Relaxed structures from a DFT study of Be on In's site at the P core of the 90° Shockley partial in InP (F-43m)

They can include metastable forms and reference structures, such as a clean host or a free molecule. Learned potentials proposed many of the starting structures, and made any amorphous part.

The defect in the dipole's cell (BeIn287P288, charge -1), relaxed in r2SCAN:
576
Lattice="20.4103 -20.5032 0.021 22.9027 20.5032 -0.0398 0 0 16.707" pbc="T T T"
P 11.416 -10.673 0.023
P 21.14 -7.266 0.002
P 28.312 -7.267 0.001
In 8.948 -6.369 0.016
In 23.551 -6.4 -0.001
In 30.715 -6.433 0.028
P 30.83 -3.872 0.019
P 8.847 -3.814 0.015
P 23.706 -3.838 -0.006
In 3.949 -2.982 0.007
In 18.936 -2.987 -0.004
In 1.098 0.421 0.004
In 8.182 0.403 0.035
P 36.864 2.885 0.017
P 22.072 2.993 -0.012
In 39.272 3.822 -0.02
In 17.377 3.902 -0.007
In 24.49 3.866 -0.015
P 17.44 6.444 0.003
P 24.598 6.421 -0.007
P 31.883 6.355 0.039
In 34.308 7.244 -0.005
In 19.828 7.294 -0.006
In 27.019 7.265 -0.001
P 12.65 9.791 -0.015
P 19.833 9.843 0.004
P 27.05 9.827 -0.006
In 15.042 10.639 0.032
In 22.229 10.699 -0.01
In 29.47 10.683 0.008
P 29.436 13.246 -0.014
P 22.172 13.252 -0.014
In 17.359 14.134 0.033
In 24.574 14.104 -0.02
P 24.441 16.659 -0.036
In 19.513 17.466 0.021
P 3.526 -0.443 0.068
In 31.873 3.772 0.114
P 15.006 13.178 0.092
In 14.548 0.591 0.195
P 37.527 -3.839 0.255
In 33.255 -3.128 0.328
P 33.993 -0.662 0.929
In 12.056 0.592 1.461
P 36.064 -0.906 1.766
P 12.754 -3.721 1.928
In 12.672 -6.3 2.03
P 30.078 -0.502 1.999
In 25.4 0.444 1.99
In 40.837 0.427 2.047
P 11.425 3.035 2.012
In 6.755 3.897 2.031
In 13.787 3.94 2.045
In 9.071 7.29 2.028
In 23.199 17.505 2.05
P 22.837 20.053 2.049
P 17.621 -17.522 2.093
In 20.026 -16.657 2.096
P 19.909 -14.101 2.094
P 27.087 -14.057 2.066
In 15.028 -13.276 2.1
In 22.315 -13.246 2.091
P 15.036 -10.693 2.094
P 22.286 -10.687 2.088
P 29.464 -10.669 2.075
In 31.877 -9.873 2.086
In 10.214 -9.767 2.117
In 17.463 -9.829 2.095
In 24.686 -9.823 2.087
P 17.52 -7.261 2.099
P 24.726 -7.266 2.085
P 31.885 -7.334 2.092
P 10.23 -7.179 2.103
In 19.947 -6.407 2.092
In 27.128 -6.423 2.082
P 27.245 -3.864 2.073
P 5.213 -3.817 2.107
P 20.107 -3.845 2.096
Be 36.452 -3.142 2.094
In 22.534 -2.967 2.079
In 29.647 -3.046 2.086
In 7.638 -2.917 2.142
In 15.283 -2.93 2.058
P 15.911 -0.443 2.117
P 22.956 -0.426 2.057
In 4.778 0.428 2.132
In 18.284 0.425 2.106
P 4.391 2.977 2.071
P 18.508 2.982 2.082
P 25.711 2.993 2.061
In 35.543 3.713 2.089
In 28.167 3.822 2.072
In 20.899 3.86 2.082
P 35.506 6.312 2.072
P 21.001 6.417 2.084
P 28.243 6.391 2.082
P 13.84 6.473 2.08
In 30.679 7.235 2.133
In 16.244 7.267 2.092
In 23.402 7.283 2.084
P 16.242 9.809 2.113
P 23.432 9.841 2.082
P 30.705 9.818 2.097
In 18.625 10.685 2.093
In 25.842 10.699 2.082
P 18.566 13.229 2.093
P 25.805 13.259 2.072
In 20.95 14.089 2.077
In 28.221 14.126 2.078
P 20.819 16.638 2.06
In 34.261 -6.456 2.221
P 33.035 2.873 2.248
P 7.233 -0.378 2.252
P 34.443 -3.927 2.384
In 32.398 0.387 2.645
P 37.543 -3.796 3.943
P 12.321 -0.421 3.854
In 37.05 0.343 3.917
In 28.856 0.419 4.03
P 30.709 -4.065 4.139
In 39.932 -3.003 4.114
In 11.643 -2.886 4.088
P 26.464 -0.44 4.127
P 39.555 -0.443 4.064
P 36.838 2.913 4.139
P 14.924 2.971 4.119
P 7.874 3.103 4.141
In 39.266 3.809 4.128
In 10.265 3.938 4.11
P 10.257 6.48 4.118
In 17.357 14.166 4.141
P 24.423 16.647 4.142
P 21.225 -17.522 4.183
In 23.624 -16.664 4.184
P 16.269 -14.125 4.181
P 23.506 -14.108 4.179
In 18.688 -13.259 4.18
In 25.902 -13.251 4.171
P 11.42 -10.684 4.197
P 18.675 -10.696 4.178
P 25.859 -10.698 4.172
In 28.258 -9.869 4.166
In 13.834 -9.772 4.173
In 21.089 -9.836 4.176
P 21.144 -7.276 4.174
P 28.261 -7.327 4.17
P 13.862 -7.186 4.152
In 30.676 -6.588 4.177
In 16.313 -6.368 4.183
In 23.55 -6.404 4.17
In 9.027 -6.239 4.195
P 16.436 -3.804 4.19
P 23.7 -3.846 4.165
P 9.062 -3.633 4.2
In 3.923 -2.993 4.186
In 18.906 -2.966 4.177
In 26.11 -2.988 4.159
P 3.533 -0.449 4.176
P 19.369 -0.434 4.234
In 1.126 0.427 4.153
In 14.718 0.398 4.193
In 21.799 0.439 4.176
P 29.359 2.944 4.183
P 22.088 2.991 4.164
In 17.312 3.832 4.162
In 24.506 3.858 4.154
P 31.88 6.343 4.243
P 17.407 6.39 4.179
P 24.615 6.42 4.164
In 34.31 7.23 4.167
In 12.654 7.293 4.166
In 19.798 7.261 4.172
In 27.035 7.28 4.167
P 12.645 9.83 4.172
P 19.819 9.816 4.174
P 27.077 9.85 4.166
In 15.052 10.631 4.206
In 22.215 10.683 4.17
In 29.5 10.731 4.176
P 22.163 13.236 4.163
P 29.505 13.313 4.16
In 24.563 14.093 4.158
In 31.855 3.759 4.331
P 15.028 13.162 4.257
In 33.029 -3.151 4.392
In 8.356 0.584 4.381
P 32.286 -0.664 5.11
In 10.843 0.586 5.65
P 30.206 -0.641 5.936
P 36.139 -0.51 6.128
In 40.806 0.423 6.141
P 27.229 -3.897 6.25
In 29.635 -3.138 6.213
In 36.524 -3.073 6.163
In 25.374 0.458 6.243
P 11.431 3.035 6.174
In 20.89 3.846 6.249
In 13.821 3.858 6.221
In 28.134 3.851 6.245
P 13.835 6.414 6.236
In 9.066 7.274 6.219
In 18.617 10.692 6.247
P 18.556 13.246 6.221
P 25.794 13.242 6.244
In 20.945 14.103 6.241
In 28.209 14.103 6.242
P 20.779 16.657 6.189
In 23.174 17.516 6.212
P 22.84 20.071 6.195
P 17.593 -17.523 6.262
In 20.009 -16.668 6.267
P 19.9 -14.108 6.27
P 27.081 -14.068 6.274
In 22.309 -13.254 6.268
In 15.069 -13.233 6.267
P 15.053 -10.663 6.257
P 22.279 -10.694 6.267
P 29.451 -10.683 6.259
In 31.855 -9.876 6.285
In 10.217 -9.77 6.284
In 17.479 -9.819 6.264
In 24.68 -9.83 6.257
P 17.533 -7.258 6.256
P 24.715 -7.275 6.261
P 31.847 -7.339 6.295
P 10.23 -7.182 6.28
In 19.958 -6.406 6.261
In 27.12 -6.45 6.261
In 12.671 -6.302 6.265
P 5.192 -3.847 6.265
P 20.114 -3.85 6.254
P 12.742 -3.718 6.271
In 22.54 -2.975 6.256
In 7.604 -2.925 6.266
In 15.251 -2.914 6.301
P 6.987 -0.436 6.315
P 22.964 -0.436 6.261
In 4.617 0.42 6.299
In 18.126 0.431 6.307
P 4.379 2.979 6.259
P 18.485 2.977 6.254
P 25.692 3.004 6.253
In 35.642 3.818 6.265
In 6.753 3.884 6.257
P 20.996 6.407 6.258
P 28.233 6.413 6.264
P 35.557 6.386 6.253
In 16.229 7.252 6.267
In 23.401 7.27 6.251
In 30.666 7.261 6.307
P 16.237 9.799 6.292
P 23.428 9.829 6.256
P 30.7 9.836 6.272
In 25.839 10.683 6.253
In 34.24 -6.525 6.357
P 15.664 -0.378 6.416
P 33.218 2.926 6.43
P 34.2 -3.986 6.464
In 33.863 0.445 6.804
P 10.572 -0.438 8.028
In 29.154 0.424 8.18
In 37.362 0.388 8.162
In 25.892 -13.205 8.346
P 25.873 -10.655 8.349
In 28.279 -9.822 8.344
P 13.896 -7.234 8.328
In 16.337 -6.398 8.35
P 37.667 -3.917 8.312
P 16.491 -3.844 8.345
P 23.714 -3.837 8.343
In 18.938 -2.987 8.35
In 26.128 -2.964 8.33
In 11.266 -2.907 8.261
P 19.371 -0.452 8.344
P 39.748 -0.46 8.283
P 26.66 -0.434 8.256
In 21.775 0.444 8.328
P 36.875 2.925 8.345
P 7.931 2.978 8.323
P 22.072 2.995 8.343
P 29.398 2.97 8.309
P 15.003 3.105 8.333
In 39.287 3.844 8.325
In 10.292 3.89 8.274
In 17.378 3.904 8.347
In 24.491 3.866 8.34
P 10.253 6.438 8.3
P 24.597 6.422 8.348
In 12.655 7.248 8.324
In 34.311 7.24 8.346
In 19.825 7.303 8.343
P 12.647 9.788 8.337
P 27.049 9.827 8.35
P 19.824 9.856 8.342
In 22.224 10.702 8.341
P 29.435 13.245 8.341
P 22.165 13.257 8.331
In 17.387 14.042 8.335
In 24.57 14.107 8.33
P 24.425 16.662 8.305
In 19.619 17.482 8.312
P 21.211 -17.526 8.358
In 23.608 -16.663 8.362
P 16.278 -14.097 8.362
P 23.508 -14.102 8.357
In 18.698 -13.243 8.361
P 11.418 -10.676 8.376
P 18.676 -10.68 8.358
In 13.844 -9.805 8.352
In 21.092 -9.825 8.355
P 21.143 -7.264 8.354
P 28.308 -7.268 8.353
In 8.947 -6.37 8.372
In 23.554 -6.399 8.351
In 30.71 -6.435 8.373
P 30.798 -3.87 8.358
P 8.845 -3.814 8.371
In 3.939 -2.984 8.357
P 3.525 -0.444 8.42
In 1.098 0.42 8.355
In 8.181 0.402 8.388
P 17.44 6.446 8.355
P 31.885 6.354 8.393
In 27.019 7.265 8.354
In 15.04 10.631 8.381
In 29.469 10.682 8.363
P 15.004 13.176 8.436
In 14.548 0.592 8.548
In 31.875 3.772 8.464
In 33.206 -3.092 8.62
P 33.941 -0.62 9.249
In 12.056 0.591 9.814
P 36.01 -0.63 10.1
P 12.754 -3.722 10.281
In 25.402 0.442 10.34
P 17.618 -17.511 10.446
In 20.029 -16.655 10.45
P 19.91 -14.098 10.447
P 27.08 -14.064 10.419
In 22.317 -13.245 10.445
P 15.037 -10.691 10.448
P 22.286 -10.687 10.441
P 29.448 -10.684 10.429
In 31.859 -9.902 10.44
In 17.465 -9.827 10.449
In 24.686 -9.823 10.441
P 31.846 -7.365 10.445
P 24.725 -7.267 10.438
In 19.95 -6.406 10.445
In 27.127 -6.425 10.437
In 12.672 -6.301 10.384
P 27.239 -3.866 10.425
P 20.112 -3.844 10.448
In 22.541 -2.968 10.43
In 29.638 -3.045 10.442
In 15.283 -2.929 10.411
P 30.063 -0.503 10.358
P 22.958 -0.426 10.409
In 40.84 0.441 10.396
P 4.387 2.973 10.425
P 11.425 3.035 10.365
P 18.508 2.984 10.435
P 25.713 2.991 10.414
In 35.549 3.708 10.436
In 28.17 3.818 10.425
In 6.751 3.892 10.385
In 13.787 3.939 10.398
In 20.897 3.867 10.435
P 35.509 6.309 10.425
P 20.996 6.427 10.437
P 28.245 6.388 10.435
P 13.839 6.473 10.433
In 9.063 7.277 10.382
In 16.243 7.266 10.445
In 23.4 7.287 10.437
P 23.425 9.846 10.435
In 18.627 10.676 10.445
In 25.837 10.702 10.435
P 18.569 13.227 10.444
P 25.797 13.263 10.426
In 20.957 14.088 10.429
In 28.216 14.126 10.431
P 20.816 16.642 10.413
In 23.205 17.505 10.404
P 22.836 20.054 10.402
In 15.03 -13.272 10.453
In 10.216 -9.771 10.471
P 17.522 -7.259 10.452
P 10.231 -7.182 10.457
P 5.202 -3.817 10.462
In 36.52 -3.146 10.454
In 7.63 -2.919 10.496
P 15.911 -0.442 10.47
In 4.775 0.425 10.485
In 18.284 0.427 10.459
In 30.68 7.233 10.487
P 16.241 9.809 10.466
P 30.706 9.816 10.451
In 34.229 -6.542 10.573
P 7.231 -0.379 10.606
P 33.037 2.877 10.606
P 34.169 -4.005 10.751
In 32.37 0.402 11.008
P 12.321 -0.422 12.207
In 11.642 -2.886 12.441
P 39.563 -0.446 12.412
In 28.844 0.421 12.392
In 37.083 0.408 12.364
P 21.222 -17.524 12.537
In 23.622 -16.666 12.538
P 16.274 -14.112 12.536
P 23.504 -14.11 12.533
In 18.694 -13.253 12.534
In 25.899 -13.254 12.526
P 18.677 -10.691 12.532
P 25.854 -10.701 12.527
In 28.252 -9.874 12.522
In 13.835 -9.773 12.528
In 21.091 -9.834 12.53
P 21.145 -7.274 12.528
P 28.253 -7.332 12.527
P 13.862 -7.187 12.506
In 30.668 -6.594 12.541
In 16.314 -6.368 12.536
In 23.551 -6.404 12.525
In 9.026 -6.24 12.547
P 30.653 -4.071 12.518
P 16.438 -3.804 12.542
P 23.701 -3.847 12.52
In 3.912 -2.996 12.544
In 18.908 -2.966 12.529
In 26.112 -2.99 12.517
P 3.53 -0.45 12.53
P 26.456 -0.441 12.482
In 1.125 0.426 12.509
In 14.718 0.399 12.546
In 21.8 0.44 12.527
P 29.362 2.943 12.538
P 14.924 2.971 12.472
P 22.087 2.993 12.515
P 36.845 2.956 12.511
P 7.873 3.101 12.495
In 17.312 3.833 12.515
In 39.282 3.828 12.489
In 10.264 3.935 12.464
In 24.507 3.858 12.505
P 17.406 6.392 12.533
P 24.614 6.421 12.516
P 10.255 6.476 12.472
In 34.314 7.223 12.523
In 12.653 7.286 12.521
In 19.796 7.269 12.529
In 27.034 7.28 12.518
P 12.64 9.824 12.527
P 19.811 9.827 12.54
P 27.075 9.85 12.516
In 22.21 10.685 12.527
In 29.499 10.731 12.528
P 22.156 13.241 12.524
P 29.503 13.313 12.512
In 17.388 14.057 12.55
In 24.559 14.096 12.515
P 24.406 16.65 12.51
In 19.619 17.511 12.502
P 11.422 -10.689 12.551
P 37.679 -3.894 12.594
P 9.06 -3.633 12.551
P 19.37 -0.434 12.586
P 31.882 6.341 12.6
In 15.049 10.616 12.564
P 15.024 13.152 12.617
In 8.356 0.582 12.735
In 31.86 3.758 12.694
In 32.944 -3.128 12.837
P 32.273 -0.638 13.49
In 10.843 0.585 14.003
P 30.19 -0.637 14.302
P 36.141 -0.527 14.51
In 40.802 0.421 14.509
P 11.431 3.034 14.528
P 22.837 20.07 14.55
P 17.592 -17.526 14.621
In 20.009 -16.669 14.624
P 19.899 -14.109 14.625
P 27.08 -14.069 14.628
In 22.308 -13.256 14.623
In 15.069 -13.235 14.627
P 15.052 -10.665 14.612
P 22.278 -10.695 14.621
P 29.449 -10.684 14.613
In 31.854 -9.879 14.641
In 10.217 -9.771 14.636
In 17.478 -9.82 14.619
In 24.678 -9.831 14.613
P 17.532 -7.259 14.61
P 24.713 -7.276 14.616
P 10.23 -7.183 14.632
In 27.119 -6.451 14.62
In 19.957 -6.406 14.615
In 12.671 -6.303 14.617
P 20.113 -3.85 14.608
P 27.216 -3.896 14.618
P 5.192 -3.847 14.617
P 12.742 -3.718 14.622
In 29.619 -3.135 14.607
In 22.538 -2.976 14.609
In 7.604 -2.925 14.618
P 22.961 -0.436 14.614
In 25.37 0.459 14.599
P 4.378 2.979 14.612
P 18.485 2.977 14.607
P 25.692 3.004 14.605
In 20.889 3.846 14.6
In 6.753 3.883 14.611
In 13.821 3.857 14.576
In 28.133 3.853 14.598
P 13.835 6.413 14.592
P 20.996 6.407 14.61
P 28.233 6.414 14.615
P 35.557 6.382 14.615
In 9.065 7.273 14.574
In 16.229 7.251 14.623
In 23.4 7.27 14.604
P 23.427 9.829 14.608
P 30.7 9.837 14.624
In 18.617 10.686 14.633
In 25.838 10.683 14.605
P 25.794 13.242 14.597
In 20.946 14.104 14.61
In 28.209 14.103 14.595
P 20.773 16.659 14.625
In 23.171 17.516 14.601
P 31.845 -7.342 14.652
In 34.24 -6.531 14.727
In 36.528 -3.079 14.738
In 15.251 -2.914 14.653
P 6.987 -0.436 14.669
In 4.617 0.419 14.653
In 18.126 0.431 14.66
In 35.639 3.813 14.652
In 30.665 7.262 14.661
P 16.237 9.797 14.651
P 18.559 13.24 14.655
P 34.191 -3.994 14.832
P 15.664 -0.378 14.769
P 33.219 2.911 14.794
In 33.875 0.431 15.21
P 10.573 -0.438 16.382
In 29.147 0.43 16.543
In 11.268 -2.906 16.613
P 39.743 -0.467 16.639
P 26.655 -0.433 16.613
In 37.336 0.329 16.602
In 10.292 3.892 16.628
P 21.214 -17.525 16.713
In 23.61 -16.663 16.716
P 16.272 -14.113 16.718
P 23.509 -14.102 16.711
In 18.691 -13.251 16.716
In 25.893 -13.204 16.701
P 18.673 -10.686 16.712
P 25.875 -10.654 16.703
In 13.843 -9.805 16.707
In 21.088 -9.829 16.709
In 28.282 -9.821 16.7
P 13.895 -7.234 16.682
In 16.336 -6.399 16.704
P 16.489 -3.844 16.698
In 26.116 -2.962 16.695
P 19.37 -0.453 16.697
In 21.774 0.443 16.682
P 7.932 2.979 16.677
P 29.393 2.975 16.664
P 15.003 3.104 16.687
P 10.254 6.439 16.654
In 12.656 7.251 16.679
